Relaxed crystal structures

AgMo3O6(PO4)2 (P21/m), relaxed in r2SCAN+U:
{"group": "P2_1/m", "cell": {"a": 8.147, "b": 6.404, "c": 10.541, "beta": 110.93}, "sites": [["Ag", "2e", -0.016, 0.25, 0.2333], ["Mo", "2e", 0.3292, 0.25, 0.8765], ["Mo", "2e", 0.7485, 0.25, 0.5059], ["Mo", "2e", 0.7647, 0.25, 0.8289], ["P", "2e", 0.3435, 0.25, 0.5607], ["P", "2e", 0.3775, 0.25, 0.1999], ["O", "2e", 0.2747, 0.25, 0.6782], ["O", "2e", 0.4452, 0.25, 0.0814], ["O", "2e", 0.5332, 0.25, 0.3329], ["O", "2e", 0.5443, 0.25, 0.6139], ["O", "2e", 0.5696, 0.25, 0.8836], ["O", "2e", 0.8736, 0.25, 0.7022], ["O", "2e", 0.9026, 0.25, 0.4345], ["O", "2e", 0.9369, 0.25, 0.9756], ["O", "4f", 0.2079, 0.0307, 0.8709], ["O", "4f", 0.2581, 0.06, 0.1906], ["O", "4f", 0.2693, 0.0594, 0.4706]]}

Mo4O3(PO4)2 (P-1), relaxed in r2SCAN+U:
{"group": "P-1", "cell": {"a": 6.551, "b": 6.52, "c": 5.349, "alpha": 106.67, "beta": 99.77, "gamma": 106.44}, "sites": [["Mo", "2i", 0.7593, 0.0519, 0.1294], ["Mo", "2i", 0.3621, 0.7397, 0.336], ["P", "2i", 0.1849, 0.3867, 0.6683], ["O", "1a", 0, 0, 0], ["O", "2i", 0.4609, 0.0489, 0.2633], ["O", "2i", 0.2637, 0.447, 0.4415], ["O", "2i", 0.9392, 0.2237, 0.5641], ["O", "2i", 0.332, 0.265, 0.7801], ["O", "2i", 0.2019, 0.603, 0.9029]]}

MoPO4 (P-1), relaxed in r2SCAN+U:
{"group": "P-1", "cell": {"a": 5.872, "b": 4.739, "c": 5.29, "alpha": 101.1, "beta": 87.89, "gamma": 106.83}, "sites": [["Mo", "2i", 0.8494, 0.491, 0.7363], ["P", "2i", 0.2793, 0.1429, 0.6926], ["O", "2i", 0.2934, 0.2414, 0.4349], ["O", "2i", 0.1787, 0.7903, 0.639], ["O", "2i", 0.5177, 0.2324, 0.8294], ["O", "2i", 0.0957, 0.266, 0.8725]]}

MoPO4 (P-1), relaxed in r2SCANh:
{"group": "P-1", "cell": {"a": 5.779, "b": 4.846, "c": 5.035, "alpha": 100.34, "beta": 86.97, "gamma": 107.06}, "sites": [["Mo", "2i", 0.8661, 0.4916, 0.7172], ["P", "2i", 0.2881, 0.1498, 0.6963], ["O", "2i", 0.2958, 0.245, 0.4246], ["O", "2i", 0.1914, 0.8062, 0.6501], ["O", "2i", 0.5324, 0.2409, 0.8285], ["O", "2i", 0.0991, 0.2695, 0.8794]]}

MoPO4 (Imma), relaxed in r2SCAN+U:
{"group": "Imma", "cell": {"a": 10.941, "b": 13.59, "c": 6.618}, "sites": [["Mo", "4b", 0.5, 0.5, 0], ["Mo", "8g", 0.25, 0.3667, 0.25], ["P", "4e", 0.5, 0.25, 0.0889], ["P", "8g", 0.25, 0.5756, 0.25], ["O", "8i", 0.3828, 0.25, 0.2275], ["O", "16j", 0.357, 0.4976, 0.2176], ["O", "16j", 0.2278, 0.6355, 0.0637], ["O", "8h", 0.5, 0.3448, 0.9696]]}
